Relaxed surfaces of GeCo4Fe5 (R-3m)

Miller indices refer to the conventional cell with roughly a = 4.0 Å, c = 24.7 Å. A slab's termination, or an adsorbate's site, needn't be the most stable one. Unless it was free, the lattice is the bulk crystal's, which may come from another functional.

A (11-23) slab (24 Co, 30 Fe and 6 Ge atoms, net moment 124.5 μB), relaxed in r2SCAN with the first 22 atoms held:
60
Lattice="6.9515 0 0 -1.1586 8.4516 0 0 0 25.6353" pbc="T T F"
Co 3.476 6.677 10.768
Ge 5.793 7.499 10.969
Co 1.159 8.32 11.169
Fe 4.634 0.653 11.361
Co 0 1.456 11.558
Fe 2.317 2.246 11.751
Fe 4.634 3.035 11.943
Fe 0 3.823 12.136
Co 2.317 4.613 12.329
Fe 4.634 5.417 12.526
Co 0 6.201 12.717
Ge 2.317 7.022 12.918
Co 4.634 7.843 13.119
Fe 1.159 0.176 13.31
Co 3.476 0.98 13.507
Fe 5.793 1.77 13.7
Fe 1.159 2.558 13.893
Fe 3.476 3.346 14.085
Co 5.793 4.136 14.278
Fe 1.159 4.94 14.475
Co 3.476 5.724 14.667
Ge 5.793 6.546 14.867
Ge 6.922 0.038 7.168
Co 2.232 0.864 7.408
Fe 4.615 1.543 7.54
Co -0.023 2.402 7.755
Fe 2.281 3.18 7.851
Fe 4.627 3.983 7.928
Fe 0.012 4.77 8.219
Co 2.314 5.504 8.493
Fe 4.644 6.389 8.591
Co -0.006 7.151 8.81
Ge 2.315 7.91 8.935
Co 5.764 0.335 9.269
Fe 1.15 1.123 9.446
Co 3.48 1.927 9.605
Fe 5.784 2.728 9.798
Fe 1.155 3.518 9.988
Fe 3.478 4.299 10.162
Co 5.78 5.088 10.345
Fe 1.154 5.905 10.568
Co 1.151 7.359 15.073
Fe 3.479 8.135 15.272
Co 0.01 0.51 15.481
Fe 2.32 1.29 15.661
Fe 4.646 2.078 15.842
Fe 0.014 2.878 16.047
Co 2.329 3.668 16.215
Fe 4.668 4.496 16.389
Co 0.004 5.247 16.646
Ge 2.275 6.13 16.921
Co 4.599 6.885 17.013
Fe -0.017 7.658 17.185
Co 3.483 0.095 17.355
Fe 5.788 0.838 17.604
Fe 1.182 1.609 17.884
Fe 3.532 2.418 17.941
Co 5.828 3.242 18.087
Fe 1.267 3.994 18.278
Co 3.69 4.751 18.412

A (10-14) slab (16 Co, 20 Fe and 4 Ge atoms, net moment 82.4 μB), relaxed in r2SCAN:
40
Lattice="4.0135 0 0 0 9.4276 0 0 0 26.8356" pbc="T T F"
Co 0 0.501 7.298
Fe 2.007 1.885 7.776
Fe 0 7.665 8.306
Co 0 3.07 8.429
Ge 2.007 4.446 8.786
Fe 2.007 9.054 8.771
Fe 0 0.908 9.512
Co 0 5.575 9.513
Fe 2.007 6.869 9.961
Co 2.007 2.171 10.133
Co 0 8.167 10.65
Fe 0 3.44 10.761
Fe 2.007 0.013 11.269
Co 2.007 4.719 11.316
Fe 0 1.292 11.925
Ge 0 6.021 11.902
Fe 2.007 2.587 12.53
Co 2.007 7.314 12.474
Fe 0 8.57 13.101
Co 0 3.868 13.152
Co 2.007 0.434 13.684
Fe 2.007 5.16 13.735
Fe 0 1.715 14.306
Co 0 6.415 14.362
Fe 2.007 3.01 14.911
Ge 2.007 7.708 14.934
Co 0 9.01 15.519
Fe 0 4.289 15.567
Fe 2.007 0.862 16.074
Co 2.007 5.562 16.186
Co 0 2.131 16.702
Fe 0 6.861 16.874
Fe 2.007 3.394 17.324
Co 2.007 8.155 17.323
Ge 0 9.283 18.049
Fe 0 4.676 18.065
Co 2.007 1.232 18.407
Fe 2.007 6.064 18.529
Fe 0 2.417 19.06
Co 2.007 3.801 19.538

A (01-12) slab (16 Co, 20 Fe and 4 Ge atoms, net moment 83.1 μB), relaxed in r2SCAN with the first 16 atoms held:
40
Lattice="4.0135 0 0 0 8.5307 0 0 0 26.8542" pbc="T T F"
Co 2.007 1.443 11.089
Fe 0 5.681 11.081
Fe 2.007 3.787 11.751
Co 0 8.086 11.76
Fe 0 1.911 12.425
Co 2.007 6.143 12.415
Fe 2.007 0.017 13.094
Co 0 4.255 13.086
Fe 2.007 2.377 13.76
Ge 0 6.642 13.76
Co 0 0.499 14.434
Fe 2.007 4.737 14.426
Fe 0 2.843 15.096
Co 2.007 7.141 15.105
Fe 2.007 0.967 15.77
Co 0 5.199 15.761
Fe 2.007 4.116 7.097
Ge 0 0.032 7.184
Fe 2.007 6.536 7.749
Co 0 2.452 7.8
Co 2.007 0.478 8.401
Fe 0 4.748 8.37
Fe 2.007 2.833 9.069
Co 0 7.067 9.076
Fe 0 0.972 9.736
Co 2.007 5.198 9.733
Fe 0 3.336 10.422
Ge 2.007 7.604 10.407
Co 2.007 3.294 16.424
Fe 0 7.599 16.438
Fe 0 1.416 17.131
Ge 2.007 5.679 17.089
Fe 0 3.827 17.771
Co 2.007 8.096 17.82
Fe 2.007 1.895 18.489
Co 0 6.228 18.507
Fe 0 0.08 19.119
Co 2.007 4.207 19.087
Co 0 2.573 19.668
Fe 2.007 6.627 19.663

A (1 0 -1 13) slab (28 Co, 35 Fe and 7 Ge atoms, net moment 143.9 μB), relaxed in r2SCAN with the first 26 atoms held:
70
Lattice="4.0135 0 0 -2.0067 17.1538 0 0 0 25.5968" pbc="T T F"
Fe 0 3.278 10.739
Co 2.007 1.865 10.911
Fe 0 0.458 11.071
Fe 0 16.206 11.229
Fe 2.007 14.801 11.387
Co 0 13.394 11.546
Fe 2.007 11.981 11.718
Co 0 10.577 11.873
Ge 2.007 9.155 12.061
Co 0 7.734 12.248
Fe 2.007 6.33 12.403
Co 0 4.917 12.575
Fe 2.007 3.51 12.734
Fe 0 2.104 12.892
Fe 2.007 0.699 13.05
Co 2.007 16.446 13.21
Fe 0 15.033 13.382
Co 2.007 13.629 13.536
Ge 0 12.207 13.724
Co 2.007 10.785 13.912
Fe 0 9.382 14.066
Co 2.007 7.968 14.238
Fe 0 6.562 14.398
Fe 2.007 5.156 14.556
Fe 0 3.751 14.714
Co 2.007 2.344 14.873
Ge 2.007 17.078 7.149
Co 0 15.689 7.344
Fe 2.007 14.307 7.446
Fe 2.007 11.532 7.749
Co 0 12.911 7.664
Fe 0 10.065 7.798
Fe 2.007 8.643 8.073
Co 0 7.297 8.314
Fe 2.007 5.863 8.432
Ge 2.007 3.044 8.642
Co 0 4.44 8.637
Co 0 1.645 8.931
Fe 2.007 0.297 8.993
Co 2.007 15.959 9.293
Fe 0 14.569 9.411
Fe 2.007 13.147 9.569
Fe 0 11.728 9.713
Co 2.007 10.33 9.854
Fe 0 8.929 10.037
Co 2.007 7.514 10.217
Ge 0 6.085 10.413
Co 2.007 4.675 10.589
Fe 0 0.938 15.043
Co 0 16.692 15.199
Ge 2.007 15.278 15.37
Co 0 13.85 15.566
Fe 2.007 12.436 15.745
Co 0 11.036 15.926
Fe 2.007 9.635 16.063
Fe 0 8.214 16.208
Fe 2.007 6.77 16.393
Co 0 5.35 16.588
Fe 2.007 3.952 16.692
Co 0 2.57 16.817
Ge 2.007 1.158 17.147
Co 2.007 16.911 17.149
Fe 0 15.499 17.355
Co 2.007 14.068 17.474
Fe 0 12.723 17.708
Fe 0 9.845 18.033
Fe 2.007 11.304 17.975
Co 2.007 8.466 18.107
Fe 0 7.089 18.296
Co 2.007 5.685 18.429

A (11-26) slab (24 Co, 30 Fe and 6 Ge atoms, net moment 124.8 μB), relaxed in r2SCAN with the first 22 atoms held:
60
Lattice="6.9515 0 0 2.3172 9.1384 0 0 0 25.6627" pbc="T T F"
Fe 1.159 3.247 11.027
Co 2.317 7.841 11.039
Co 3.476 3.972 11.381
Fe 4.634 8.572 11.396
Fe 4.634 0.163 11.753
Ge 5.793 4.732 11.753
Fe 6.952 0.892 12.109
Co 8.11 5.491 12.124
Co 2.317 1.622 12.466
Fe 3.476 6.217 12.479
Fe 4.634 2.366 12.83
Co 5.793 6.96 12.842
Co 6.952 3.091 13.184
Fe 8.11 7.691 13.199
Ge 2.317 3.85 13.555
Fe 3.476 8.42 13.555
Fe 3.476 0.01 13.912
Co 4.634 4.61 13.927
Co 5.793 0.741 14.269
Fe 6.952 5.335 14.281
Fe 1.159 1.484 14.632
Co 2.317 6.079 14.645
Fe 6.859 8.82 7.219
Co 6.85 0.447 7.603
Fe 2.237 1.171 7.818
Fe 4.61 1.921 8.085
Ge 5.807 6.469 8.205
Fe 6.94 2.661 8.492
Co 8.061 7.274 8.591
Fe 3.475 7.939 8.844
Co 2.308 3.302 8.905
Fe 4.654 4.164 9.182
Co 5.761 8.725 9.263
Fe 5.767 0.3 9.615
Co 6.974 4.851 9.569
Fe 1.143 1.03 9.934
Ge 2.334 5.585 9.862
Fe 3.473 1.783 10.301
Co 4.637 6.374 10.339
Co 5.779 2.516 10.638
Fe 6.952 7.089 10.701
Co 3.464 2.205 14.964
Fe 4.629 6.791 15.015
Ge 5.811 3.007 15.389
Fe 6.957 7.528 15.356
Co 1.151 3.734 15.717
Fe 2.323 8.281 15.738
Co 4.65 8.993 16.046
Fe 3.445 4.441 16.101
Fe 4.665 0.637 16.41
Co 5.732 5.24 16.434
Co 6.954 1.327 16.754
Fe 8.09 5.927 16.793
Ge 2.281 2.178 17.201
Fe 3.491 6.626 17.273
Co 4.601 2.794 17.428
Fe 5.845 7.424 17.486
Co 8.127 8.166 17.803
Fe 3.588 8.912 18.12
Co 3.609 0.454 18.418

A (11-29) slab (28 Co, 35 Fe and 7 Ge atoms, net moment 145.5 μB), relaxed in r2SCAN with the first 28 atoms held:
70
Lattice="6.9515 0 0 -1.1586 10.1806 0 0 0 26.2605" pbc="T T F"
Co 4.634 7.302 10.958
Fe 1.159 4.101 11.099
Fe 4.634 0.937 11.267
Fe 0 7.954 11.435
Co 3.476 4.752 11.576
Fe 0 1.591 11.747
Co 2.317 8.621 11.925
Ge 5.793 5.434 12.076
Co 2.317 2.247 12.228
Fe 4.634 9.277 12.406
Co 1.159 6.116 12.576
Fe 4.634 2.915 12.717
Fe 0 9.931 12.886
Fe 3.476 6.767 13.054
Co 0 3.566 13.195
Fe 3.476 0.405 13.365
Co 5.793 7.434 13.543
Ge 2.317 4.247 13.695
Co 5.793 1.061 13.846
Fe 1.159 8.09 14.024
Co 4.634 4.929 14.195
Fe 1.159 1.728 14.336
Fe 3.476 8.744 14.504
Fe 0 5.58 14.672
Co 3.476 2.379 14.813
Fe 5.793 9.399 14.984
Co 2.317 6.248 15.161
Ge 5.793 3.061 15.313
Co -0.16 1.986 7.247
Fe 2.16 2.589 7.59
Co 4.591 9.679 7.832
Fe 4.617 3.303 7.96
Fe 1.108 0.122 8.265
Co 3.496 7.181 8.44
Fe -0.006 3.971 8.546
Co 3.462 0.814 8.682
Ge 5.825 7.769 8.788
Co 2.365 4.547 8.99
Fe 5.739 1.437 9.183
Co 1.179 8.49 9.359
Fe 4.651 5.314 9.463
Fe 1.137 2.111 9.644
Fe 3.46 9.127 9.809
Co -0.001 5.942 9.96
Fe 3.478 2.783 10.1
Co 5.794 9.795 10.339
Ge 2.295 6.587 10.418
Co 5.791 3.437 10.611
Fe 2.333 0.261 10.765
Co 1.149 10.07 15.473
Fe 4.632 6.884 15.651
Co 1.143 3.73 15.845
Fe 4.644 0.547 15.926
Fe 0.011 7.558 16.143
Fe 3.433 4.372 16.342
Co 0.015 1.202 16.428
Fe 2.34 8.236 16.58
Co 5.771 5.062 16.824
Ge 2.333 1.92 17.019
Co 4.672 8.863 17.062
Fe 1.161 5.703 17.288
Co 4.67 2.513 17.357
Fe 0.004 9.588 17.615
Fe -0.065 3.175 17.823
Fe 3.505 6.354 17.828
Co 3.525 0.011 17.959
Fe 5.883 7.051 18.21
Ge 5.778 0.718 18.534
Co 1.275 7.727 18.533
Fe 3.57 8.434 19.055

A (01-18) slab (20 Co, 25 Fe and 5 Ge atoms, net moment 105.5 μB), relaxed in r2SCAN with the first 18 atoms held:
50
Lattice="4.0135 0 0 0 12.3819 0 0 0 26.0977" pbc="T T F"
Co 2.007 4.256 11.182
Fe 2.007 10.469 11.207
Fe 0 0.031 11.654
Co 0 6.244 11.679
Fe 2.007 1.986 12.114
Co 2.007 8.196 12.135
Ge 0 3.949 12.583
Fe 0 10.14 12.583
Co 2.007 12.085 13.031
Fe 2.007 5.912 13.052
Co 0 1.654 13.486
Fe 0 7.867 13.512
Co 2.007 3.642 13.984
Fe 2.007 9.811 13.958
Co 0 5.594 14.439
Fe 0 11.766 14.418
Ge 2.007 1.347 14.887
Fe 2.007 7.538 14.887
Co 0 11.601 7.175
Co 2.007 0.867 7.589
Fe 0 3.134 7.924
Ge 0 9.227 8.002
Co 2.007 4.721 8.435
Fe 2.007 11.095 8.461
Fe 0 0.743 8.891
Co 0 6.91 8.923
Fe 2.007 2.606 9.326
Co 2.007 8.852 9.382
Fe 0 4.633 9.806
Co 0 10.811 9.865
Ge 2.007 6.557 10.201
Fe 2.007 0.347 10.295
Co 0 2.317 10.734
Fe 0 8.504 10.727
Fe 0 3.297 15.34
Co 0 9.501 15.335
Fe 2.007 5.267 15.796
Co 2.007 11.453 15.811
Fe 0 7.231 16.258
Co 0 1.026 16.367
Fe 2.007 9.198 16.749
Co 2.007 2.966 16.777
Fe 0 4.922 17.197
Ge 0 11.092 17.283
Fe 2.007 0.677 17.584
Co 2.007 6.893 17.661
Co 0 8.753 18.042
Fe 0 2.775 18.16
Fe 2.007 4.518 18.532
Fe 0 6.52 18.915

A (1 0 -1 13) slab (28 Co, 35 Fe and 7 Ge atoms, net moment 144.1 μB), relaxed in r2SCAN with the first 26 atoms held:
70
Lattice="4.0135 0 0 -2.0067 17.1538 0 0 0 25.6303" pbc="T T F"
Fe 0 10.351 10.729
Fe 2.007 8.946 10.887
Fe 0 7.54 11.045
Co 2.007 6.134 11.204
Fe 0 4.72 11.376
Co 2.007 3.317 11.531
Ge 0 1.895 11.718
Co 2.007 0.473 11.906
Fe 2.007 16.223 12.061
Co 0 14.81 12.233
Fe 2.007 13.403 12.392
Fe 0 11.998 12.55
Fe 2.007 10.592 12.708
Co 0 9.185 12.868
Fe 2.007 7.772 13.04
Co 0 6.369 13.194
Ge 2.007 4.947 13.382
Co 0 3.525 13.57
Fe 2.007 2.121 13.724
Co 0 0.708 13.896
Fe 0 16.455 14.056
Fe 2.007 15.049 14.214
Fe 0 13.644 14.372
Co 2.007 12.237 14.531
Fe 0 10.824 14.703
Co 2.007 9.42 14.858
Fe 0 7.018 7.192
Fe 0 4.243 7.424
Co 2.007 5.611 7.354
Fe 2.007 2.794 7.476
Fe 0 1.375 7.735
Co 2.007 0.028 7.968
Fe 2.007 15.746 8.089
Ge 2.007 12.931 8.286
Co 0 14.337 8.293
Co 0 11.522 8.64
Fe 2.007 10.127 8.742
Co 0 8.738 8.94
Fe 2.007 7.38 8.972
Fe 0 5.899 9.23
Fe 2.007 4.477 9.388
Co 0 3.066 9.521
Fe 2.007 1.666 9.696
Co 0 0.25 9.874
Ge 0 15.978 10.074
Co 2.007 14.563 10.243
Fe 0 13.167 10.401
Co 2.007 11.765 10.564
Ge 0 8.001 15.023
Co 2.007 6.577 15.223
Fe 0 5.163 15.403
Co 2.007 3.764 15.589
Fe 0 2.37 15.733
Fe 2.007 0.952 15.879
Fe 2.007 16.692 16.04
Co 0 15.296 16.174
Fe 2.007 13.882 16.307
Co 0 12.47 16.596
Co 0 9.613 16.802
Ge 2.007 10.988 16.814
Fe 2.007 8.211 17.017
Co 0 6.783 17.129
Fe 2.007 5.442 17.366
Fe 0 4.025 17.65
Fe 2.007 2.555 17.7
Co 0 1.171 17.784
Fe 0 16.934 18.007
Co 2.007 15.545 18.114
Co 2.007 12.867 18.417
Ge 0 14.243 18.462
